Relaxed structures from a DFT study of interstitial H in amorphous In-Ga-Zn oxide (In:Ga:Zn = 2:1:2)

They can include metastable forms and reference structures, such as a clean host or a free molecule. Learned potentials proposed many of the starting structures, and made any amorphous part.

A periodic cell (Ga14HIn28O91Zn28, charge +1), relaxed in r2SCAN:
162
Lattice="12.712 0 0 0 12.712 0 0 0 12.712" pbc="T T T"
Ga 1.841 4.273 0.015
O 2.541 2.532 0.108
O 7.911 7.19 0.145
In 9.124 5.466 0.313
H 7.005 6.84 0.309
In 0.494 11.878 0.326
O 7.94 1.922 0.582
O 10.255 0.428 0.743
O 0.402 5.529 0.68
Zn 3.798 6.196 0.689
O 10.04 3.512 0.757
Zn 11.911 3.774 0.752
O 9.488 9.624 0.808
In 1.827 8.902 0.893
O 5.215 2.03 1.035
O 7.355 11.732 0.986
O 5.566 6.547 1.29
Zn 5.618 8.522 1.282
Ga 10.787 8.485 1.4
O 10.418 6.675 1.536
Zn 3.701 11.289 1.498
O 2.786 4.795 1.639
Zn 6.5 0.612 1.68
O 0.121 0.706 1.702
O 7.428 4.532 1.692
O 3.916 9.334 1.821
O 1.758 10.937 1.808
Zn 3.763 3.069 1.927
Zn 8.248 10.379 2.137
In 8.743 2.949 2.402
O 1.679 7.529 2.487
In 11.059 0.133 2.638
O 12.625 3.5 2.577
Ga 6.173 5.57 2.734
O 11.958 9.266 2.663
O 4.919 12.155 2.736
Ga 0.968 1.963 2.765
In 1.042 5.394 2.786
O 6.703 9.34 2.778
O 2.735 1.835 2.965
O 9.504 11.52 3.151
O 7.267 1.622 3.312
O 5.129 4.026 3.291
Zn 10.36 6.431 3.54
O 9.68 4.462 3.64
In 3.393 8.347 3.607
Ga 5.713 10.731 3.624
O 10.002 1.603 3.716
Ga 0.208 8.103 3.748
O 9.644 8.398 3.746
Zn 1.317 10.831 3.661
O 12.299 6.404 3.9
Zn 3.627 0.439 3.973
O 4.599 6.739 3.963
O 7.217 6.338 4.101
Zn 7.812 8.297 4.132
O 12.22 11.688 4.143
Ga 5.95 2.593 4.225
In 10.657 10.138 4.395
O 0.247 1.755 4.51
In 11.153 3.199 4.544
O 2.024 4.644 4.476
Zn 3.841 4.992 4.532
In 8.467 0.206 4.568
O 1.625 9.07 4.569
O 4.41 9.902 4.593
O 7 11.421 4.695
O 2.239 12.11 4.847
O 4.853 1.428 5.067
Ga 0.607 0.109 5.248
In 8.355 4.973 5.354
O 6.824 3.529 5.517
Zn 1.45 3.361 5.647
O 11.958 8.747 5.588
O 10.067 6.207 5.789
In 5.789 7.038 5.752
O 9.588 11.354 5.841
O 7.227 8.676 6.029
O 9.563 3.43 6.23
O 12.26 3.703 6.229
O 4.513 5.309 6.354
O 7.708 0.637 6.537
Zn 1.04 8.715 6.456
Zn 5.737 0.648 6.591
Ga 10.889 7.636 6.586
In 3.92 10.178 6.559
In 7.524 10.763 6.619
O 4.427 8.152 6.879
O 12.615 12.703 6.912
O 7.272 5.924 7.024
O 1.765 2.203 7.105
Zn 10.632 12.313 7.078
O 5.445 11.448 7.23
In 5.826 3.963 7.295
Zn 8.667 2.13 7.396
In 10.723 4.745 7.384
O 2.025 10.136 7.354
O 9.689 8.68 7.486
O 1.604 7.312 7.622
Zn 8.011 7.66 7.628
In 12.469 2.132 7.802
O 4.859 2.057 7.884
In 3.605 6.508 7.898
O 10.431 1.361 8.008
O 11.516 6.665 8.068
Ga 3.074 1.599 8.222
In 0.909 11.655 8.502
O 2.88 12.515 8.487
O 7.375 3.073 8.581
O 8.226 10.674 8.562
In 0.634 5.782 8.73
O 2.54 4.921 8.775
O 11.014 11.375 8.771
O 12.191 3.972 8.902
Ga 9.915 9.906 8.858
O 9.599 5.005 9.138
O 5.437 5.107 9.098
Zn 2.194 8.977 9.059
Zn 4.622 11.729 9.071
O 0.154 0.814 9.525
Zn 6.196 1.844 9.503
O 0.513 9.86 9.537
In 7.555 5.095 9.56
O 8.047 7.29 9.624
Zn 10.203 6.914 9.725
O 3.489 7.615 9.692
Zn 7.679 11.948 9.895
O 5.949 0.031 10.032
In 10.796 0.441 9.956
O 2.897 2.215 9.992
O 3.742 10.235 9.956
In 3.927 4.062 10.11
O 10.464 8.876 10.325
Zn 10.905 4.068 10.434
O 0.498 6.699 10.619
O 8.995 0.279 10.982
Zn 2.347 6.752 10.979
Zn 4.371 8.691 11.038
In 1.117 1.877 11.067
O 10.713 2.274 11.056
O 5.33 2.727 11.086
Ga 12.195 9.634 11.096
In 7.871 8.54 11.29
O 7.926 10.559 11.281
Zn 2.791 11.191 11.254
O 10.652 5.811 11.476
O 7.779 4.582 11.568
O 3.172 5.124 11.722
O 1.915 0.109 11.806
O 0.297 3.57 11.832
O 11.543 11.306 11.778
O 1.285 10.12 12.026
In 4.038 1.258 12.077
O 5.893 9.047 12.11
Ga 12.195 6.562 12.162
Zn 6.186 11.057 12.28
Ga 9.55 1.799 12.39
O 3.122 7.764 12.447
In 9.421 11.471 12.495
O 4.387 11.892 12.451
O 12.104 8.366 12.642
In 6.559 3.367 12.71

A periodic cell (Ga14HIn28O91Zn28, charge +1), relaxed in HSE06:
162
Lattice="12.712 0 0 0 12.712 0 0 0 12.712" pbc="T T T"
Ga 1.845 4.253 0.013
O 2.562 2.519 0.094
O 7.892 7.174 0.114
In 9.131 5.468 0.297
H 7 6.829 0.328
In 0.501 11.856 0.335
O 7.952 1.922 0.582
O 10.253 0.405 0.737
Zn 11.91 3.769 0.744
O 0.405 5.517 0.662
Zn 3.804 6.183 0.691
O 10.036 3.515 0.757
O 9.505 9.646 0.842
In 1.859 8.892 0.892
O 5.232 2.053 1.05
O 7.348 11.746 0.978
O 5.565 6.545 1.318
Zn 5.619 8.518 1.3
Ga 10.801 8.483 1.369
O 10.379 6.689 1.535
Zn 3.704 11.286 1.509
O 2.779 4.785 1.631
Zn 6.508 0.619 1.698
O 0.111 0.66 1.727
O 7.431 4.522 1.682
O 3.913 9.325 1.829
O 1.76 10.918 1.802
Zn 3.763 3.074 1.952
Zn 8.24 10.408 2.129
In 8.747 2.954 2.395
O 1.68 7.531 2.477
In 11.035 0.125 2.635
O 12.641 3.493 2.554
Ga 6.194 5.546 2.732
O 11.937 9.252 2.666
Ga 0.948 1.946 2.758
In 1.041 5.385 2.774
O 6.703 9.359 2.788
O 4.914 12.144 2.752
O 2.715 1.832 2.952
O 9.489 11.531 3.175
O 7.277 1.639 3.321
O 5.134 4.036 3.311
Zn 10.358 6.437 3.534
O 9.667 4.449 3.648
In 3.38 8.358 3.612
Ga 5.707 10.732 3.648
O 9.996 1.599 3.71
Ga 0.203 8.099 3.733
Zn 1.293 10.834 3.652
O 9.636 8.39 3.815
O 12.301 6.402 3.87
Zn 3.616 0.454 3.977
O 4.573 6.771 4.012
O 7.201 6.33 4.104
Zn 7.796 8.295 4.138
O 12.189 11.683 4.143
Ga 5.961 2.602 4.239
In 10.645 10.131 4.396
O 0.222 1.759 4.503
O 2.024 4.646 4.461
In 8.462 0.202 4.573
In 11.115 3.188 4.561
Zn 3.836 5.016 4.554
O 1.612 9.066 4.551
O 4.398 9.901 4.606
O 6.989 11.429 4.716
O 2.2 12.134 4.809
O 4.864 1.429 5.058
Ga 0.575 0.109 5.231
In 8.35 4.982 5.36
O 6.818 3.547 5.53
Zn 1.414 3.356 5.613
O 11.958 8.744 5.59
O 10.067 6.194 5.794
In 5.787 7.028 5.766
O 9.585 11.345 5.848
O 7.208 8.68 6.035
O 9.556 3.45 6.234
O 12.236 3.691 6.218
O 4.508 5.309 6.385
Zn 1.047 8.731 6.448
O 7.719 0.654 6.521
Zn 5.746 0.639 6.577
Ga 10.883 7.633 6.572
In 3.964 10.139 6.58
In 7.534 10.75 6.618
O 4.465 8.142 6.921
O 12.627 12.702 6.911
O 7.263 5.932 7.014
O 1.762 2.233 7.106
Zn 10.644 12.307 7.078
O 5.453 11.439 7.23
In 5.833 3.973 7.309
O 2.06 10.143 7.341
Zn 8.664 2.144 7.389
In 10.723 4.755 7.379
O 9.692 8.657 7.5
O 1.604 7.307 7.599
Zn 7.998 7.665 7.634
In 12.477 2.149 7.8
O 4.865 2.066 7.875
In 3.587 6.52 7.899
O 10.447 1.378 7.984
O 11.527 6.658 8.046
Ga 3.078 1.624 8.206
In 0.944 11.685 8.482
O 2.887 12.544 8.488
O 7.377 3.077 8.588
O 8.219 10.641 8.555
In 0.633 5.795 8.721
O 2.544 4.964 8.824
O 10.982 11.394 8.782
O 12.187 3.988 8.882
Ga 9.921 9.903 8.854
O 9.594 5.031 9.123
O 5.458 5.081 9.123
Zn 2.205 9.007 9.055
Zn 4.63 11.746 9.067
O 0.149 0.835 9.516
Zn 6.183 1.847 9.505
O 0.546 9.926 9.54
In 7.565 5.084 9.572
O 8.027 7.287 9.632
Zn 10.214 6.931 9.715
O 3.479 7.635 9.682
In 10.788 0.481 9.918
Zn 7.697 11.916 9.9
O 5.981 0.023 10.018
O 2.899 2.24 9.968
O 3.748 10.259 9.964
In 3.937 4.061 10.118
O 10.526 8.876 10.288
Zn 10.893 4.074 10.412
O 0.517 6.693 10.608
O 9.029 0.239 10.977
O 10.666 2.286 11.037
Zn 2.373 6.72 10.962
Zn 4.341 8.706 11.043
In 1.149 1.867 11.051
O 5.329 2.714 11.103
Ga 12.215 9.637 11.085
In 7.779 8.519 11.271
O 7.943 10.521 11.29
Zn 2.781 11.2 11.262
O 10.662 5.806 11.473
O 7.781 4.579 11.571
O 3.182 5.103 11.73
O 1.884 0.102 11.809
O 0.313 3.528 11.842
O 11.566 11.269 11.821
O 1.301 10.094 12.036
In 4.062 1.269 12.118
Ga 12.213 6.555 12.14
O 5.868 9.061 12.119
Zn 6.19 11.071 12.282
Ga 9.556 1.777 12.394
O 3.128 7.745 12.444
In 9.458 11.44 12.47
O 4.382 11.918 12.46
O 12.1 8.349 12.625
In 6.581 3.354 12.705

A periodic cell (Ga14HIn28O91Zn28, charge +1), relaxed in r2SCAN:
162
Lattice="12.712 0 0 0 12.712 0 0 0 12.712" pbc="T T T"
In 6.521 3.436 0.029
Ga 1.807 4.296 0.025
O 2.558 2.567 0.055
O 8.056 7.505 0.294
In 0.492 11.9 0.321
In 8.968 5.629 0.361
O 7.899 1.967 0.573
O 9.974 3.592 0.744
O 0.36 5.569 0.709
O 10.226 0.499 0.771
Zn 11.844 3.833 0.777
Zn 3.664 6.286 0.792
O 5.199 2.037 1.048
In 1.222 8.813 0.951
H 3.873 8.808 0.966
O 9.704 9.862 0.984
O 7.36 11.755 1.012
Zn 6.356 8.168 1.138
O 5.431 6.485 1.383
Zn 3.707 11.225 1.464
O 10.43 6.637 1.616
Ga 10.67 8.469 1.605
O 0.131 0.643 1.748
Zn 6.502 0.641 1.672
O 7.4 4.557 1.739
O 2.738 4.754 1.656
O 4.244 9.282 1.757
O 1.806 10.811 1.791
Zn 3.75 3.066 1.949
Zn 8.311 10.473 2.187
In 8.733 2.975 2.397
O 1.762 7.441 2.528
O 12.228 9.118 2.524
In 11.04 0.143 2.649
O 12.603 3.468 2.582
O 4.919 12.073 2.724
Ga 0.963 1.944 2.782
In 1.042 5.342 2.82
Ga 6.117 5.556 2.795
O 6.863 9.299 2.774
O 2.73 1.762 2.913
O 7.261 1.637 3.321
O 5.093 3.999 3.336
O 9.513 11.582 3.268
In 3.465 8.296 3.49
Zn 10.439 6.317 3.584
O 9.797 8.494 3.611
Ga 5.789 10.662 3.571
O 9.99 1.61 3.734
O 9.684 4.429 3.682
Zn 1.359 10.783 3.653
Ga 0.281 8.048 3.839
Zn 3.652 0.392 3.941
O 12.355 6.357 3.99
O 4.62 6.7 4.03
O 7.25 6.345 4.108
Zn 7.954 8.255 4.116
O 12.246 11.626 4.142
Ga 5.936 2.582 4.251
O 0.242 1.71 4.518
O 2.041 4.558 4.479
O 4.49 9.797 4.536
In 10.665 10.204 4.518
In 8.437 0.249 4.609
In 11.145 3.157 4.582
Zn 3.835 4.981 4.613
O 1.724 9.027 4.585
O 6.991 11.428 4.7
O 2.256 12.071 4.841
O 4.844 1.394 5.063
Ga 0.621 0.066 5.258
In 8.347 4.964 5.377
O 6.805 3.53 5.542
O 12.007 8.744 5.572
Zn 1.447 3.333 5.684
O 10.069 6.246 5.754
In 5.815 7.069 5.773
O 9.571 11.367 5.923
O 7.306 8.67 5.979
O 12.255 3.683 6.248
O 9.556 3.441 6.269
O 4.522 5.339 6.404
Zn 1.102 8.72 6.471
In 3.934 10.153 6.485
Zn 5.715 0.647 6.611
O 7.694 0.661 6.571
Ga 10.939 7.63 6.591
In 7.496 10.76 6.628
O 12.612 12.692 6.919
O 7.287 5.932 7.04
O 4.523 8.181 6.99
O 1.752 2.191 7.137
Zn 10.62 12.36 7.128
O 5.423 11.436 7.214
In 5.813 3.974 7.327
O 2.065 10.162 7.341
In 10.738 4.744 7.404
O 9.736 8.704 7.446
Zn 8.661 2.146 7.453
Zn 8.058 7.671 7.597
O 1.647 7.347 7.679
O 4.863 2.067 7.884
In 12.466 2.139 7.852
In 3.664 6.529 7.984
O 10.434 1.387 8.059
O 11.545 6.654 8.061
Ga 3.081 1.633 8.25
In 0.943 11.683 8.503
O 2.885 12.55 8.509
O 7.361 3.103 8.619
O 8.166 10.621 8.583
O 2.558 4.924 8.779
In 0.668 5.794 8.776
Ga 9.888 9.92 8.838
O 10.967 11.393 8.794
O 12.197 3.993 8.932
O 9.595 5.011 9.14
O 5.412 5.147 9.124
Zn 2.194 8.999 9.059
Zn 4.602 11.723 9.064
Zn 6.179 1.861 9.529
O 0.499 9.889 9.501
O 0.162 0.824 9.554
In 7.545 5.131 9.566
O 8.077 7.301 9.577
Zn 10.207 6.915 9.733
O 3.45 7.621 9.795
Zn 7.656 11.928 9.928
O 5.932 0.04 10.006
In 10.808 0.427 10.024
O 2.897 2.26 10.002
O 3.699 10.246 9.962
In 3.903 4.125 10.19
O 10.462 8.893 10.299
Zn 10.882 4.088 10.459
O 0.459 6.7 10.658
O 8.956 0.317 10.981
Zn 4.409 8.723 11.008
Ga 12.139 9.701 11.047
In 1.132 1.899 11.09
O 10.696 2.294 11.068
O 5.316 2.759 11.108
Zn 2.274 6.904 11.13
In 7.904 8.516 11.255
O 7.948 10.552 11.322
Zn 2.758 11.148 11.306
O 10.569 5.831 11.494
O 7.679 4.721 11.603
O 11.515 11.418 11.702
O 1.938 0.116 11.828
O 3.107 5.235 11.764
O 0.266 3.573 11.878
O 1.159 10.145 12.024
In 4.048 1.248 12.086
O 5.898 9.023 12.07
Ga 12.107 6.558 12.178
Zn 6.195 10.995 12.344
Ga 9.522 1.865 12.402
O 4.397 11.867 12.442
In 9.412 11.536 12.494
O 12.02 8.368 12.628
O 2.936 7.935 12.666

A periodic cell (Ga14HIn28O91Zn28, charge +1), relaxed in HSE06:
162
Lattice="12.712 0 0 0 12.712 0 0 0 12.712" pbc="T T T"
O 2.575 2.561 0.036
In 6.539 3.421 0.024
Ga 1.808 4.281 0.023
In 8.97 5.633 0.348
O 8.024 7.483 0.268
In 0.49 11.89 0.321
O 7.909 1.966 0.574
O 9.971 3.586 0.748
O 0.36 5.556 0.694
O 10.223 0.476 0.765
Zn 11.844 3.826 0.771
Zn 3.656 6.282 0.799
In 1.226 8.807 0.943
H 3.855 8.795 0.986
O 9.71 9.865 0.993
O 7.359 11.762 1.005
O 5.214 2.058 1.068
Zn 6.347 8.163 1.149
O 5.41 6.495 1.432
Zn 3.706 11.218 1.473
O 2.728 4.745 1.649
O 10.392 6.65 1.619
Ga 10.684 8.471 1.59
Zn 6.516 0.646 1.685
O 7.395 4.55 1.729
O 0.114 0.606 1.766
O 4.219 9.274 1.771
O 1.796 10.802 1.774
Zn 3.75 3.074 1.979
Zn 8.309 10.485 2.179
In 8.732 2.983 2.391
O 1.769 7.438 2.515
O 12.233 9.108 2.511
In 11.015 0.138 2.646
O 12.62 3.464 2.562
O 4.911 12.058 2.739
Ga 0.943 1.928 2.772
In 1.044 5.333 2.812
Ga 6.128 5.538 2.799
O 6.86 9.311 2.778
O 2.71 1.76 2.899
O 7.27 1.654 3.329
O 9.498 11.591 3.282
O 5.097 4.007 3.36
In 3.455 8.295 3.5
Zn 10.44 6.304 3.575
O 9.792 8.512 3.626
Ga 5.781 10.657 3.59
Zn 1.333 10.782 3.635
O 9.981 1.605 3.731
O 9.673 4.414 3.692
Ga 0.276 8.044 3.824
Zn 3.64 0.404 3.942
O 12.358 6.355 3.961
O 7.241 6.337 4.111
O 4.599 6.724 4.08
Zn 7.947 8.255 4.116
O 12.213 11.619 4.139
Ga 5.947 2.59 4.266
O 0.216 1.712 4.509
O 2.042 4.559 4.471
O 4.48 9.792 4.549
In 10.648 10.205 4.525
In 8.426 0.244 4.608
In 11.107 3.14 4.602
Zn 3.829 5 4.642
O 1.711 9.022 4.564
O 6.986 11.426 4.715
O 2.213 12.094 4.795
O 4.856 1.39 5.054
Ga 0.588 0.064 5.237
In 8.343 4.972 5.385
O 6.801 3.547 5.556
O 12.006 8.739 5.568
Zn 1.407 3.323 5.651
O 10.069 6.239 5.747
In 5.82 7.056 5.787
O 9.571 11.358 5.93
O 7.298 8.668 5.983
O 12.23 3.667 6.241
O 9.55 3.461 6.279
O 4.523 5.338 6.438
Zn 1.113 8.738 6.458
In 3.988 10.111 6.51
Zn 5.727 0.639 6.602
O 7.707 0.678 6.552
Ga 10.939 7.624 6.577
In 7.508 10.744 6.625
O 12.623 12.685 6.915
O 7.285 5.939 7.033
O 4.562 8.165 7.026
O 1.744 2.213 7.136
Zn 10.63 12.353 7.135
O 5.439 11.424 7.214
In 5.822 3.981 7.343
O 2.108 10.169 7.322
In 10.74 4.753 7.401
Zn 8.664 2.155 7.453
O 9.743 8.679 7.459
Zn 8.05 7.675 7.61
O 1.653 7.354 7.666
O 4.869 2.077 7.874
In 12.471 2.152 7.855
O 10.45 1.396 8.047
In 3.655 6.539 7.992
O 11.56 6.642 8.034
Ga 3.085 1.66 8.232
In 0.987 11.711 8.473
O 2.901 12.579 8.506
O 7.364 3.107 8.627
O 8.166 10.587 8.572
O 2.561 4.962 8.814
In 0.671 5.809 8.767
Ga 9.895 9.911 8.836
O 10.935 11.404 8.809
O 12.197 4.009 8.914
Zn 2.206 9.021 9.046
O 9.594 5.033 9.13
O 5.431 5.124 9.149
Zn 4.614 11.736 9.063
O 0.164 0.839 9.546
Zn 6.164 1.866 9.534
O 0.533 9.953 9.49
In 7.555 5.121 9.581
O 8.068 7.299 9.595
Zn 10.214 6.927 9.735
O 3.445 7.639 9.791
Zn 7.68 11.902 9.923
O 5.969 0.031 9.983
In 10.814 0.447 10.007
O 2.892 2.293 9.972
O 3.702 10.27 9.973
In 3.909 4.126 10.198
O 10.528 8.892 10.269
Zn 10.877 4.09 10.444
O 0.471 6.695 10.648
O 8.986 0.284 10.978
Zn 4.368 8.743 11.036
Ga 12.163 9.72 11.026
In 1.163 1.895 11.072
O 10.663 2.3 11.055
O 5.308 2.745 11.127
Zn 2.292 6.88 11.119
In 7.831 8.502 11.252
O 7.962 10.524 11.323
Zn 2.742 11.169 11.304
O 10.579 5.828 11.496
O 7.68 4.713 11.608
O 11.532 11.408 11.717
O 1.913 0.12 11.838
O 3.114 5.22 11.771
O 0.28 3.537 11.885
O 1.159 10.135 12.023
In 4.064 1.257 12.138
O 5.879 9.037 12.082
Ga 12.121 6.555 12.163
Zn 6.199 11.008 12.347
Ga 9.53 1.846 12.409
In 9.437 11.51 12.474
O 4.391 11.894 12.453
O 12.034 8.354 12.632
O 2.938 7.932 12.659

A periodic cell (Ga14HIn28O91Zn28, charge -1), relaxed in r2SCAN:
162
Lattice="12.712 0 0 0 12.712 0 0 0 12.712" pbc="T T T"
In 6.507 3.439 0.03
Ga 1.799 4.296 0.036
O 2.55 2.571 0.078
O 7.925 7.43 0.301
In 8.946 5.624 0.352
In 0.381 11.865 0.425
O 7.879 1.968 0.535
O 10.173 0.509 0.689
O 9.972 3.589 0.713
O 0.364 5.564 0.715
Zn 11.844 3.797 0.826
Zn 3.606 6.367 0.836
In 1.244 8.829 0.941
O 9.63 9.753 0.874
O 7.348 11.746 0.978
O 5.19 2.054 1.061
Zn 6.184 8.257 1.187
O 5.389 6.476 1.396
Zn 3.78 11.149 1.419
H 11.791 11.214 1.498
O 10.425 6.626 1.592
Ga 10.698 8.463 1.565
Zn 6.443 0.596 1.7
O 0.129 0.904 1.659
O 7.395 4.544 1.733
O 2.737 4.764 1.663
O 1.9 10.755 1.803
Zn 3.768 3.098 1.97
O 4.575 9.453 1.995
Zn 8.323 10.454 2.135
In 8.751 2.937 2.356
In 11.097 0.08 2.516
O 1.822 7.438 2.508
O 12.254 9.058 2.518
O 12.584 3.544 2.663
O 4.941 12.126 2.712
Ga 0.984 2.016 2.801
In 1.067 5.362 2.841
Ga 6.123 5.565 2.788
O 7.005 9.232 2.808
O 2.751 1.854 3.003
O 9.541 11.546 3.207
O 7.265 1.636 3.304
O 5.109 4.009 3.358
In 3.529 8.353 3.424
Ga 5.721 10.532 3.434
Zn 10.463 6.3 3.558
O 9.867 8.454 3.621
Zn 1.415 10.779 3.649
O 10.027 1.56 3.663
O 9.678 4.406 3.664
Ga 0.321 8.043 3.846
Zn 3.688 0.4 3.914
O 12.375 6.364 4.003
O 4.617 6.716 4.049
O 7.254 6.324 4.118
Zn 8.024 8.222 4.133
O 12.303 11.62 4.15
Ga 5.952 2.578 4.254
In 8.434 0.182 4.524
O 0.292 1.733 4.547
O 2.048 4.587 4.52
In 10.716 10.201 4.461
In 11.146 3.122 4.552
Zn 3.843 5.001 4.629
O 1.762 9.016 4.577
O 6.944 11.389 4.614
O 4.573 9.726 4.655
O 2.294 12.086 4.828
O 4.848 1.413 5.082
Ga 0.654 0.067 5.24
In 8.35 4.947 5.368
O 6.817 3.51 5.558
O 12.045 8.742 5.577
Zn 1.443 3.299 5.665
O 10.079 6.221 5.729
In 5.818 7.089 5.772
O 9.584 11.348 5.857
O 7.34 8.641 5.986
O 12.246 3.66 6.237
O 9.556 3.42 6.255
O 4.538 5.343 6.422
O 7.701 0.63 6.509
Zn 1.146 8.7 6.463
In 3.987 10.121 6.548
In 7.488 10.755 6.548
Zn 5.718 0.628 6.605
Ga 10.958 7.61 6.552
O 12.637 12.704 6.9
O 7.3 5.909 7.055
O 4.615 8.171 7.106
Zn 10.626 12.355 7.06
O 1.764 2.211 7.167
In 5.81 3.956 7.332
O 2.095 10.146 7.346
O 5.446 11.442 7.259
Zn 8.657 2.11 7.416
In 10.744 4.728 7.384
O 9.751 8.655 7.43
Zn 8.054 7.663 7.615
O 1.693 7.321 7.666
O 4.856 2.054 7.91
In 12.465 2.124 7.85
O 10.433 1.356 8.028
In 3.713 6.518 8.041
O 11.576 6.629 8.014
Ga 3.072 1.619 8.284
O 8.198 10.621 8.503
In 0.925 11.663 8.484
O 2.876 12.533 8.526
O 7.369 3.076 8.608
In 0.683 5.775 8.743
O 11.004 11.359 8.688
O 2.572 4.906 8.793
Ga 9.909 9.901 8.791
O 12.2 3.982 8.923
O 9.606 5.024 9.119
O 5.408 5.12 9.139
Zn 2.218 8.992 9.075
Zn 4.586 11.703 9.112
O 0.167 0.813 9.544
Zn 6.193 1.839 9.539
In 7.553 5.127 9.546
O 0.513 9.865 9.476
O 8.065 7.298 9.592
Zn 10.211 6.918 9.724
O 3.442 7.62 9.833
Zn 7.667 11.894 9.861
O 5.947 0.013 10.004
In 10.812 0.36 10
O 2.871 2.222 10.049
O 3.65 10.255 10.026
In 3.891 4.093 10.211
O 10.501 8.869 10.239
Zn 10.888 4.085 10.457
O 0.425 6.642 10.639
O 8.925 0.312 10.914
O 10.678 2.279 11.007
Ga 12.128 9.713 11.01
In 1.083 1.86 11.144
O 5.312 2.739 11.108
Zn 2.233 6.86 11.115
Zn 4.248 8.742 11.2
In 7.83 8.488 11.3
O 7.955 10.527 11.263
Zn 2.663 11.187 11.318
O 10.554 5.821 11.485
O 11.429 11.433 11.506
O 7.686 4.68 11.574
O 3.1 5.22 11.771
O 1.833 0.095 11.925
O 0.247 3.559 11.904
O 1.088 10.157 12.021
In 4.025 1.258 12.114
O 5.869 9.065 12.064
Ga 12.093 6.538 12.182
Ga 9.479 1.85 12.324
Zn 6.194 11.025 12.285
In 9.424 11.506 12.444
O 4.385 11.901 12.407
O 2.89 7.938 12.618
O 12.015 8.347 12.621

A periodic cell (Ga14HIn28O91Zn28, charge -1), relaxed in r2SCAN:
162
Lattice="12.712 0 0 0 12.712 0 0 0 12.712" pbc="T T T"
O 2.546 2.62 0.016
In 6.492 3.465 0.048
Ga 1.788 4.349 0.047
O 7.955 7.417 0.317
In 8.992 5.607 0.373
In 0.377 11.929 0.41
O 7.823 1.955 0.541
O 10.121 0.503 0.711
O 9.976 3.513 0.739
O 0.558 5.73 0.673
Zn 11.854 3.198 0.837
Zn 3.609 6.38 0.835
In 1.248 8.847 0.949
O 9.646 9.769 0.897
O 7.345 11.738 0.99
O 5.174 2.079 1.088
Zn 6.201 8.255 1.201
O 5.395 6.482 1.406
Zn 3.779 11.174 1.438
O 12.71 1.146 1.523
O 10.471 6.63 1.594
Ga 10.716 8.47 1.566
H 11.857 11.296 1.554
Zn 6.449 0.608 1.699
O 7.405 4.552 1.747
O 2.767 4.767 1.678
O 1.892 10.814 1.808
Zn 3.768 3.119 2.011
O 4.582 9.478 2.009
Zn 8.329 10.458 2.154
In 8.739 2.936 2.37
In 11.088 0.107 2.523
O 1.835 7.481 2.536
O 12.26 9.087 2.531
O 12.579 3.578 2.669
O 4.956 12.141 2.723
Ga 0.977 2.048 2.812
In 1.049 5.391 2.792
Ga 6.129 5.573 2.8
O 7.012 9.231 2.818
O 2.732 1.774 2.907
O 9.548 11.556 3.218
O 7.267 1.64 3.32
O 5.116 4.021 3.38
In 3.54 8.376 3.441
Ga 5.729 10.541 3.438
Zn 10.483 6.307 3.564
O 9.876 8.459 3.628
O 10.03 1.575 3.679
O 9.674 4.421 3.672
Zn 1.423 10.801 3.657
Zn 3.694 0.401 3.921
Ga 0.339 8.066 3.854
O 12.395 6.384 4.011
O 7.255 6.333 4.129
O 4.619 6.733 4.063
Zn 8.036 8.225 4.145
O 12.307 11.657 4.141
Ga 5.958 2.589 4.271
In 8.44 0.188 4.538
O 0.277 1.732 4.53
O 2.053 4.547 4.455
In 10.727 10.212 4.463
In 11.146 3.149 4.559
Zn 3.828 5.03 4.637
O 1.766 9.052 4.598
O 6.955 11.392 4.62
O 4.585 9.742 4.671
O 2.298 12.101 4.849
O 4.839 1.428 5.086
Ga 0.659 0.085 5.257
In 8.357 4.959 5.377
O 6.828 3.515 5.575
O 12.045 8.759 5.589
Zn 1.445 3.354 5.689
O 10.089 6.228 5.739
In 5.822 7.102 5.784
O 9.593 11.355 5.867
O 7.349 8.645 5.999
O 12.25 3.672 6.249
O 9.565 3.431 6.268
O 4.534 5.358 6.43
O 7.704 0.641 6.517
Zn 1.144 8.719 6.478
Zn 5.721 0.64 6.609
Ga 10.961 7.62 6.563
In 3.985 10.136 6.561
In 7.49 10.758 6.556
O 12.634 0 6.913
O 1.761 2.213 7.147
O 7.303 5.917 7.061
O 4.62 8.187 7.119
Zn 10.621 12.363 7.079
In 5.819 3.981 7.344
O 5.449 11.455 7.265
Zn 8.657 2.122 7.426
In 10.747 4.734 7.409
O 9.755 8.662 7.445
O 2.096 10.158 7.368
Zn 8.061 7.665 7.631
O 1.691 7.332 7.665
O 4.867 2.069 7.902
In 12.467 2.132 7.858
O 10.434 1.367 8.046
O 11.576 6.635 8.025
In 3.711 6.539 8.053
Ga 3.082 1.637 8.261
O 8.2 10.63 8.51
In 0.932 11.678 8.501
O 2.88 12.552 8.517
O 7.373 3.087 8.622
O 10.999 11.373 8.711
O 2.575 4.918 8.788
In 0.687 5.792 8.758
Ga 9.909 9.908 8.806
O 12.214 3.982 8.947
O 9.621 5.019 9.149
Zn 2.215 9.01 9.095
Zn 4.581 11.72 9.119
O 5.42 5.133 9.156
Zn 6.185 1.856 9.548
O 0.512 9.885 9.499
O 0.172 0.831 9.559
In 7.568 5.125 9.573
O 8.077 7.294 9.606
Zn 10.23 6.919 9.751
O 3.427 7.636 9.846
Zn 7.654 11.893 9.867
O 5.946 0.029 10.006
In 10.817 0.372 10.018
O 2.877 2.253 10.012
O 3.652 10.275 10.045
In 3.891 4.116 10.223
O 10.497 8.881 10.258
Zn 10.916 4.082 10.501
O 0.405 6.67 10.637
O 8.914 0.319 10.923
Ga 12.127 9.718 11.036
In 1.116 1.909 11.123
O 10.678 2.269 11.055
O 5.308 2.752 11.122
Zn 2.209 6.892 11.143
Zn 4.251 8.751 11.211
In 7.845 8.479 11.319
O 7.952 10.523 11.267
Zn 2.671 11.203 11.346
O 10.568 5.821 11.508
O 11.429 11.45 11.535
O 7.715 4.668 11.598
O 3.104 5.254 11.769
O 1.843 0.13 11.931
O 0.214 3.568 11.955
O 1.083 10.193 12.045
In 4.029 1.277 12.147
O 5.88 9.055 12.077
Ga 12.105 6.526 12.219
Ga 9.409 1.82 12.314
Zn 6.189 11.014 12.305
O 4.39 11.917 12.423
In 9.41 11.499 12.452
O 2.905 7.972 12.63
O 12.016 8.363 12.625
